Relaxed structures from a DFT study of randomly placed Al vacancies in RuAl (Pm-3m); 11.8 per 100 lattice sites, or 24% of the Al sites

They can include metastable forms, forms that only their symmetry keeps from distorting, and reference structures, such as a clean host or a free molecule. Many lattices were held, and may come from another functional. Learned potentials proposed many of the starting structures, and made any amorphous part.

A periodic cell (81 Al and 106 Ru atoms), relaxed in PBEsol with the lattice free:
187
Lattice="-0.0457 -11.6135 5.8338 2.8435 -5.8118 -11.7004 14.6372 2.9949 2.9853" pbc="T T T"
Al 4.227 -7.377 -10.292
Al 10.064 -4.328 -10.055
Ru 2.606 -8.975 -8.838
Ru 11.598 -5.78 -8.753
Ru 5.61 -5.699 -8.726
Ru 8.612 -5.808 -8.619
Ru 5.495 -8.636 -8.509
Ru 3.076 -5.798 -8.544
Al 4.315 -13.058 -7.336
Al 13.061 -7.256 -7.307
Al 13.155 -4.325 -7.308
Al 10.16 -4.236 -7.292
Al 7.206 -10.164 -7.243
Al 10.191 -7.17 -7.164
Al 7.213 -4.195 -7.202
Al 16.009 -4.175 -7.157
Al 4.059 -10.229 -7.124
Al 6.925 -7.035 -7.1
Al 4.61 -4.641 -6.596
Ru 2.548 -14.422 -5.963
Ru 2.409 -11.949 -6.038
Ru 5.744 -14.558 -5.862
Ru 8.54 -8.534 -5.855
Ru 11.666 -5.749 -5.851
Ru 2.481 -3.419 -5.927
Ru 11.631 -2.798 -5.873
Ru 8.739 -11.588 -5.775
Ru 5.627 -8.773 -5.798
Ru 11.619 -8.831 -5.816
Ru 14.735 -5.999 -5.789
Ru 8.661 -5.652 -5.768
Ru 5.633 -11.537 -5.696
Ru 2.897 -8.462 -5.725
Ru 17.142 -8.495 -5.655
Ru 14.519 -2.721 -5.74
Ru 11.512 -11.334 -5.644
Ru 14.787 -8.52 -5.643
Ru 8.686 -2.65 -5.644
Ru 2.286 -5.687 -5.399
Al 4.462 -2.126 -4.823
Al 4.51 -6.83 -4.714
Al 4.203 -16.009 -4.59
Ru 6.882 -4.315 -4.499
Al 12.896 -1.209 -4.519
Al 7.19 -15.94 -4.363
Al 4.143 -13.18 -4.435
Al 7.21 -13.06 -4.39
Al 13.105 -12.961 -4.386
Al 9.895 -9.918 -4.375
Ru 6.991 -6.94 -4.392
Al 10.244 -4.281 -4.398
Al 13.079 -4.299 -4.404
Al 16.084 -4.244 -4.376
Al 7.197 -10.149 -4.305
Al 12.967 -7.271 -4.301
Al 10.164 -7.185 -4.347
Ru 3.038 -8.772 -3.358
Ru 14.679 -9.014 -3.296
Ru 3.011 -11.353 -3.18
Ru 2.751 -3.278 -3.166
Ru 8.705 -2.707 -3.163
Ru 11.491 -11.392 -3.141
Ru 14.608 -5.731 -3.067
Ru 14.584 -2.632 -3.108
Ru 11.595 -14.404 -3.006
Ru 14.737 -11.365 -2.977
Ru 5.632 -8.676 -3.004
Ru 3.085 -5.674 -2.987
Ru 8.599 -5.596 -2.97
Ru 11.583 -2.75 -2.959
Ru 14.555 -14.459 -2.906
Ru 8.595 -14.413 -2.882
Ru 5.577 -11.652 -2.919
Ru 8.79 -11.567 -2.891
Ru 11.545 -8.819 -2.864
Ru 8.541 -8.511 -2.902
Ru 11.63 -5.7 -2.886
Ru 5.496 -14.558 -2.837
Ru 5.417 -5.347 -2.739
Ru 3.033 -14.803 -2.513
Ru 5.036 -2.778 -2.325
Al 1.572 -12.957 -1.652
Al 15.962 -7.208 -1.677
Al 10.201 -13.027 -1.551
Al 1.452 -7.176 -1.569
Al 7.327 -1.349 -1.564
Al 7.08 -13.032 -1.463
Al 13.064 -12.887 -1.543
Al 1.488 -10.158 -1.538
Al 7.225 -10.222 -1.459
Al 13.189 -7.208 -1.543
Al 7.096 -7.095 -1.5
Al 10.175 -7.139 -1.491
Al 13.2 -4.171 -1.522
Al 7.26 -4.082 -1.489
Al 1.517 -1.545 -1.494
Al 13.066 -1.339 -1.537
Al 4.348 -10.156 -1.351
Al 13.108 -10.135 -1.429
Al 4.265 -7.321 -1.425
Al 1.456 -4.407 -1.375
Al 10.195 -4.143 -1.413
Al 16.102 -13.038 -1.315
Al 10.242 -1.293 -1.342
Ru 3.35 -2.929 -0.443
Ru 15.022 -2.513 -0.408
Ru 11.364 -11.389 -0.115
Ru 8.756 -8.684 -0.144
Ru 14.687 -8.67 -0.106
Ru 8.703 -5.679 -0.067
Ru 5.651 -5.608 -0.096
Ru 14.765 -5.641 -0.148
Ru 8.569 0.221 -0.055
Ru 3.04 -11.783 -0.032
Ru 14.659 -11.506 0.045
Ru 2.838 -8.699 0.042
Ru 5.816 -8.666 0.001
Ru 11.663 -8.565 -0.046
Ru 2.914 -5.781 0.018
Ru 11.717 -5.677 -0.017
Ru 8.674 -2.731 0.049
Ru 3.019 -0.139 0.003
Ru 11.755 -2.707 0.101
Ru 5.813 -2.533 0.068
Ru 5.836 -11.689 0.199
Ru 5.969 -0.186 0.232
Ru 8.791 -11.83 0.269
Ru 11.949 0.17 0.254
Ru 14.324 -0.004 0.353
Al 13.325 -4.235 1.321
Al 1.384 -13.15 1.403
Al 13.082 -10.025 1.432
Al 7.274 -7.151 1.409
Al 13.245 -7.136 1.368
Al 1.474 -4.286 1.398
Al 7.192 -4.303 1.372
Al 10.231 -4.209 1.449
Al 10.099 -1.308 1.415
Al 1.475 -10.306 1.499
Al 4.343 -10.114 1.504
Al 7.279 -10.055 1.501
Al 10.183 -9.904 1.494
Al 1.343 -7.174 1.495
Al 4.378 -7.229 1.545
Al 10.128 -7.117 1.469
Al 10.217 1.517 1.515
Al 4.296 -4.195 1.594
Al 4.249 -1.496 1.739
Ru 5.74 -12.01 2.597
Ru 8.791 -11.776 2.626
Ru 14.659 -11.69 2.717
Ru 11.956 -2.564 2.834
Ru 11.926 -0.068 2.829
Ru 14.245 0.015 2.77
Ru 3.161 -11.956 2.898
Ru 11.537 -11.477 2.896
Ru 14.654 -8.648 2.883
Ru 11.662 -8.52 2.949
Ru 11.709 -5.668 2.892
Ru 14.666 -5.693 2.926
Ru 8.514 -2.819 2.9
Ru 14.621 2.89 2.937
Ru 2.907 -8.749 2.961
Ru 8.667 -8.603 3.006
Ru 2.814 -5.723 2.96
Ru 5.815 -5.705 2.954
Ru 8.722 -5.574 2.965
Ru 14.415 -2.626 3.009
Ru 5.887 -8.681 3.061
Ru 5.991 -2.864 3.105
Al 1.498 -10.307 4.33
Al 13.158 -10.103 4.254
Al 10.355 -4.148 4.324
Al 4.499 -10.34 4.409
Al 10.115 -10.054 4.406
Al 4.312 -7.17 4.444
Al 13.162 -7.142 4.43
Al 7.346 -7.035 4.405
Al 13.169 -4.339 4.414
Al 10.193 -7.066 4.495
Ru 5.989 -8.711 5.763
Ru 11.654 -8.704 5.838
Ru 14.584 -8.785 5.879
Ru 8.546 -8.597 5.964
Ru 14.599 -5.742 5.969
Ru 11.68 -5.564 6.013
Al 13.127 -7.306 7.246

A periodic cell (81 Al and 106 Ru atoms), relaxed in PBEsol with the lattice free:
187
Lattice="-2.8877 5.8672 -11.7127 2.9382 -11.6826 -5.8432 -14.5107 -2.8942 0.0375" pbc="T T T"
Al -10.153 -7.213 -16.241
Al -1.331 -4.408 -16.158
Al -7.131 -7.186 -16.076
Al -13.022 -7.349 -16.024
Al -4.256 -7.305 -16.034
Al -7.444 -4.323 -15.898
Ru -14.382 -2.862 -14.705
Ru -11.421 -8.68 -14.558
Ru -8.655 -8.642 -14.64
Ru -0.026 -5.906 -14.56
Ru -14.399 -5.775 -14.551
Ru -5.487 -5.583 -14.608
Ru -3.061 -3.197 -14.61
Ru -8.914 -5.94 -14.484
Ru -5.561 -3.139 -14.469
Ru -3.04 -5.565 -14.42
Ru -8.951 -2.715 -14.396
Ru -11.44 -3.075 -14.33
Ru -11.338 -5.708 -14.212
Al -13.048 -1.347 -13.296
Al -12.918 -10.259 -13.187
Al -7.084 -7.271 -13.159
Al -15.895 -1.389 -13.244
Al -1.323 -1.366 -13.186
Al -4.236 1.408 -13.154
Al -7.238 1.474 -13.227
Al -13.023 -7.347 -13.149
Al -7.351 -4.429 -13.145
Al -1.222 -4.24 -13.065
Al -4.236 -1.384 -13.125
Al -4.279 -7.388 -13.006
Ru -11.426 -3.036 -12.066
Ru -8.865 -2.706 -12.005
Ru -8.656 -0.266 -11.976
Ru -11.652 -5.448 -11.931
Ru -5.831 -2.877 -11.897
Ru -5.759 3.13 -11.93
Ru -8.859 -5.908 -11.826
Ru -2.753 -5.775 -11.845
Ru -14.49 2.96 -11.762
Ru -8.585 2.979 -11.762
Ru -11.476 -8.711 -11.734
Ru -8.72 -8.563 -11.709
Ru -0.128 -8.641 -11.742
Ru 0.047 -5.9 -11.702
Ru -5.771 -5.735 -11.729
Ru -2.864 -2.949 -11.747
Ru -11.584 -0.14 -11.664
Ru -14.478 -0.045 -11.685
Ru -5.842 0.028 -11.724
Ru -2.795 0.032 -11.684
Ru -11.511 2.984 -11.74
Ru -2.898 2.998 -11.72
Ru -5.719 -8.786 -11.556
Ru -14.189 -5.577 -11.646
Ru -2.783 -9.026 -11.382
Ru -14.031 -2.848 -11.342
Al -10.042 -10.222 -10.26
Al -4.333 -7.128 -10.273
Al -7.33 -4.305 -10.289
Al -1.4 -1.486 -10.322
Al -4.354 -1.447 -10.255
Al -12.977 1.472 -10.265
Al -10.057 1.46 -10.311
Al -4.357 1.465 -10.252
Al -12.949 -10.214 -10.223
Al -7.344 -10.015 -10.163
Al -13.014 -7.333 -10.23
Al -7.234 -7.226 -10.16
Al -1.454 -7.208 -10.165
Al -10.297 -7.135 -10.171
Al -10.063 -4.286 -10.249
Al -4.324 -4.305 -10.242
Al -1.299 -4.256 -10.185
Al -15.904 -1.465 -10.173
Al -10.205 -1.508 -10.198
Al -7.199 -1.467 -10.25
Al -15.839 1.513 -10.175
Al -7.211 1.492 -10.22
Al -4.415 4.472 -10.197
Ru -12.27 -2.95 -9.514
Ru -3.085 -8.961 -8.959
Ru -8.579 -11.777 -8.884
Ru 0 -8.839 -8.871
Ru -11.912 -5.551 -8.885
Ru -5.502 -11.308 -8.835
Ru -14.295 -0.147 -8.804
Ru -11.555 -0.043 -8.784
Ru -8.655 2.95 -8.776
Ru -2.868 2.949 -8.845
Ru -11.461 -11.585 -8.692
Ru -5.501 -8.926 -8.672
Ru -11.531 -8.767 -8.671
Ru -5.815 -5.795 -8.723
Ru -2.88 -5.794 -8.744
Ru 0.068 -5.831 -8.73
Ru -8.784 -5.737 -8.724
Ru -5.815 -2.888 -8.735
Ru -8.715 -2.764 -8.698
Ru -2.834 -2.819 -8.714
Ru -8.746 -0.055 -8.701
Ru -2.79 -0.099 -8.711
Ru -5.802 0.026 -8.717
Ru -5.706 3.02 -8.658
Ru -8.8 -8.673 -8.64
Ru -14.508 -3.14 -8.497
Ru -14.386 -5.482 -8.443
Al -10.469 -4.074 -7.588
Al -10.091 -13.267 -7.424
Al -1.429 -10.14 -7.384
Al -4.281 1.466 -7.402
Al -7.292 -10.201 -7.301
Al 1.564 -10.136 -7.314
Al -1.499 -7.393 -7.325
Al -10.336 -7.005 -7.293
Al -4.341 -4.361 -7.256
Al -7.3 -4.319 -7.261
Al -1.38 -4.345 -7.304
Al -12.772 -1.61 -7.27
Al -12.927 1.417 -7.283
Al -7.318 1.436 -7.264
Al -10.169 1.547 -7.313
Al -1.476 1.506 -7.273
Al 1.431 -7.318 -7.229
Al -4.341 -7.16 -7.158
Al -7.305 -7.15 -7.211
Al -4.373 -1.452 -7.192
Al -12.969 -7.328 -7.148
Al -7.252 -1.398 -7.116
Ru -0.075 -11.854 -6.101
Ru -8.796 -11.672 -5.997
Ru -8.963 -8.776 -5.98
Ru -14.43 -3.118 -6.024
Ru 0.096 -2.611 -6.015
Ru -5.687 -11.62 -5.912
Ru -14.414 -0.03 -5.87
Ru -11.458 -11.608 -5.821
Ru -3.019 -8.971 -5.808
Ru -0.027 -8.862 -5.797
Ru -5.824 -8.697 -5.839
Ru -0.082 -5.844 -5.764
Ru -2.799 -2.934 -5.83
Ru -11.285 -0.228 -5.782
Ru -2.714 -11.439 -5.675
Ru -11.404 -8.748 -5.662
Ru -2.802 -5.787 -5.731
Ru -9.026 -5.452 -5.666
Ru -5.808 -2.954 -5.74
Ru -3.025 0.128 -5.736
Ru -5.894 -5.696 -5.587
Ru -11.583 -5.421 -5.586
Ru -9.023 -3.036 -5.622
Ru -8.902 -0.021 -5.63
Ru -5.732 0.271 -5.564
Ru -11.435 -3.024 -5.45
Al -7.268 -10.23 -4.503
Al -7.485 -7.37 -4.496
Al -1.541 -1.361 -4.529
Al -1.499 -7.416 -4.385
Al -13.104 -7.225 -4.38
Al -7.271 -1.485 -4.374
Al -1.393 1.471 -4.404
Al -4.311 -7.372 -4.305
Al 1.439 -7.413 -4.347
Al -13.179 -1.538 -4.34
Al -4.358 -1.502 -4.268
Al -9.991 -10.317 -4.213
Al -4.22 -4.322 -4.243
Ru -11.371 -5.643 -3.258
Ru -8.821 -5.608 -3.281
Ru -8.839 -3.157 -3.232
Ru -11.368 -3.077 -3.137
Ru -0.196 -2.848 -3.074
Ru -5.939 0.313 -3.064
Ru 0.008 -5.856 -2.989
Ru -2.889 -5.92 -2.863
Ru -14.602 -3.118 -2.87
Ru -5.913 -3.018 -2.924
Ru -5.888 -6.136 -2.731
Ru -2.714 -2.708 -2.66
Ru -2.831 -0.236 -2.6
Al -10.018 -1.439 -1.564
Al -12.971 -4.481 -1.524
Al -7.322 -4.446 -1.437
Al -7.085 -1.345 -1.443
Al -10.105 -4.425 -1.306
Ru -0.041 -0.126 -0.098

A periodic cell (81 Al and 106 Ru atoms), relaxed in PBEsol with the lattice free:
187
Lattice="-0.0069 -5.8241 11.7144 -8.7117 8.7748 5.8816 -11.5885 -8.7541 -2.9309" pbc="T T T"
Al -10.137 -7.366 -1.458
Ru -14.288 -5.97 -0.387
Ru -11.774 -5.643 -0.318
Ru -8.878 -5.633 -0.07
Ru -11.39 -3.316 -0.087
Ru -11.697 -8.693 -0.041
Ru -8.876 -3.106 -0.012
Ru -5.819 -2.928 0.004
Al -15.949 -4.583 1.23
Al -10.163 -7.236 1.334
Al -7.203 -4.458 1.442
Al -1.386 -1.46 1.409
Al -12.993 -7.206 1.509
Al -4.382 -4.425 1.549
Al -12.995 -1.626 1.52
Al -7.338 -1.603 1.473
Al -4.359 -1.587 1.477
Al -10.123 -1.453 1.49
Al -13.096 -4.485 1.623
Ru -5.856 0.215 2.643
Ru -2.873 0.23 2.635
Ru -6.026 2.687 2.554
Ru -8.76 -8.678 2.928
Ru -17.369 -3.184 2.858
Ru -11.374 -3.111 2.921
Ru -2.839 -2.875 2.891
Ru -17.426 -0.032 2.907
Ru -8.588 0.106 2.895
Ru -5.841 -5.833 3.015
Ru -14.636 -3.071 2.968
Ru -5.869 -2.939 3.002
Ru -11.577 -0.024 2.953
Ru -11.581 -8.508 3.133
Ru -8.766 -3.265 3.146
Ru -14.507 -0.063 3.085
Ru -8.533 3.219 3.141
Ru -14.644 -6.018 3.237
Ru -11.325 -5.879 3.219
Ru -8.961 -5.643 3.175
Al -12.978 -1.608 4.342
Al -4.307 -1.314 4.295
Al -10.098 1.472 4.34
Al -4.365 1.491 4.251
Al -16.049 1.574 4.349
Al -13.002 -10.337 4.41
Al -10.091 -10.221 4.362
Al -7.207 -7.39 4.419
Al -4.313 -4.373 4.394
Al -18.88 -1.56 4.397
Al -16.099 -1.597 4.415
Al -10.103 -1.381 4.375
Al -7.192 -1.298 4.377
Al -13.149 4.488 4.386
Al -12.966 -4.281 4.453
Al -1.478 -1.306 4.484
Al -7.256 1.548 4.592
Ru -8.83 -5.674 5.524
Ru -8.626 -3.213 5.522
Ru -11.609 -8.532 5.587
Ru -14.597 -6.017 5.582
Ru -11.383 -6.007 5.569
Ru -14.514 -8.518 5.66
Ru -14.471 0.08 5.716
Ru -11.715 0.153 5.713
Ru -8.915 5.603 5.699
Ru -11.471 -11.802 5.841
Ru -8.772 -8.7 5.841
Ru -5.824 -5.821 5.807
Ru -5.879 -2.874 5.777
Ru -14.449 2.85 5.805
Ru -11.403 3.186 5.804
Ru -8.858 3.209 5.774
Ru -14.528 -2.952 5.853
Ru -11.395 -2.84 5.927
Ru -2.933 -2.823 5.857
Ru -17.393 0.003 5.86
Ru -5.712 0.135 5.895
Ru -11.381 5.551 5.906
Ru -17.447 -3.059 6.042
Ru -8.751 -0.05 5.951
Ru -2.912 0.24 6.105
Ru -5.481 2.983 6.163
Al -13.02 -4.515 7.123
Al -13.06 -10.169 7.2
Al -13.018 -1.417 7.22
Al -10.241 -10.112 7.269
Al -7.301 -7.229 7.305
Al -10.174 -4.409 7.343
Al -1.514 -4.367 7.303
Al -4.427 -4.322 7.301
Al -4.43 -1.501 7.339
Al -18.93 -1.324 7.319
Al -10.093 1.471 7.314
Al -16.043 1.57 7.328
Al -12.996 -7.322 7.379
Al -10.184 -7.314 7.43
Al -4.332 -7.268 7.359
Al -15.807 -4.415 7.409
Al -7.225 -4.333 7.372
Al -15.955 -1.448 7.369
Al -7.195 -1.384 7.353
Al -13.005 1.535 7.368
Al -7.37 1.535 7.374
Al -7.341 4.415 7.424
Al -15.92 -7.201 7.529
Ru -5.451 3.025 8.523
Ru -8.854 -2.717 8.627
Ru -8.932 -11.716 8.684
Ru -5.839 -8.73 8.721
Ru -11.408 -0.091 8.652
Ru -11.594 -14.521 8.768
Ru -14.425 -8.784 8.833
Ru -11.657 -5.804 8.842
Ru -8.715 -5.806 8.776
Ru -20.122 -3.093 8.76
Ru -17.539 -3.091 8.75
Ru -11.789 -3.043 8.811
Ru -2.975 -2.951 8.847
Ru -14.336 -2.928 8.83
Ru -14.506 0.007 8.756
Ru -5.648 0.2 8.754
Ru -11.461 2.917 8.8
Ru -8.788 -8.762 8.88
Ru -14.402 -5.805 8.923
Ru -5.755 -5.768 8.874
Ru -2.959 -5.713 8.854
Ru -8.87 3.07 8.928
Ru -8.761 5.801 8.936
Ru -17.58 -5.569 8.977
Ru -5.87 -2.772 8.971
Ru -11.702 -11.457 9.08
Ru -11.599 -9.003 9.102
Ru -8.644 -0.042 9.054
Al -7.249 -10.27 10.146
Al -7.113 1.703 10.116
Al -7.362 -4.291 10.171
Al -12.971 -1.287 10.238
Al -12.97 1.419 10.201
Al -16.04 -7.335 10.286
Al -4.311 -7.311 10.302
Al -10.109 -7.18 10.322
Al -7.246 -7.25 10.301
Al -10.139 -4.329 10.283
Al -1.408 -4.269 10.323
Al -10.285 -1.598 10.306
Al -16.016 -1.49 10.256
Al -4.304 -1.396 10.298
Al -10.286 4.458 10.35
Al -12.988 -7.35 10.376
Al -15.797 -4.247 10.366
Ru -8.898 0.224 11.442
Ru -5.915 0.033 11.592
Ru -14.458 -8.865 11.708
Ru -14.461 -5.857 11.716
Ru -17.578 -5.689 11.661
Ru -11.833 -2.989 11.749
Ru -8.637 -2.836 11.704
Ru -11.551 2.85 11.723
Ru -8.486 3.167 11.679
Ru -11.594 -5.778 11.764
Ru -8.619 -5.738 11.83
Ru -5.619 -5.536 11.843
Ru -5.647 -3.241 11.798
Ru -17.591 -3.098 11.77
Ru -14.322 -2.762 11.841
Ru -14.475 -0.073 11.837
Ru -11.469 0.106 11.785
Ru -3.096 -5.484 11.889
Ru -2.98 -3.109 11.928
Al -7.344 -1.301 13.012
Al -15.939 -7.297 13.134
Al -15.923 -4.395 13.23
Al -10.273 -1.559 13.184
Al -16.102 -1.466 13.198
Al -4.458 -1.356 13.154
Al -7.372 1.36 13.224
Al -13.081 -4.501 13.291
Al -10.098 -4.229 13.259
Al -10.041 1.632 13.356
Ru -14.411 -2.883 14.586
Ru -5.927 -0.064 14.701
Ru -11.524 -0.016 14.698
Ru -8.432 3.221 14.734
Ru -11.783 -2.901 14.825
Ru -8.799 -0.23 14.98
Al -7.274 1.421 16.224
Al -10.25 1.671 16.16
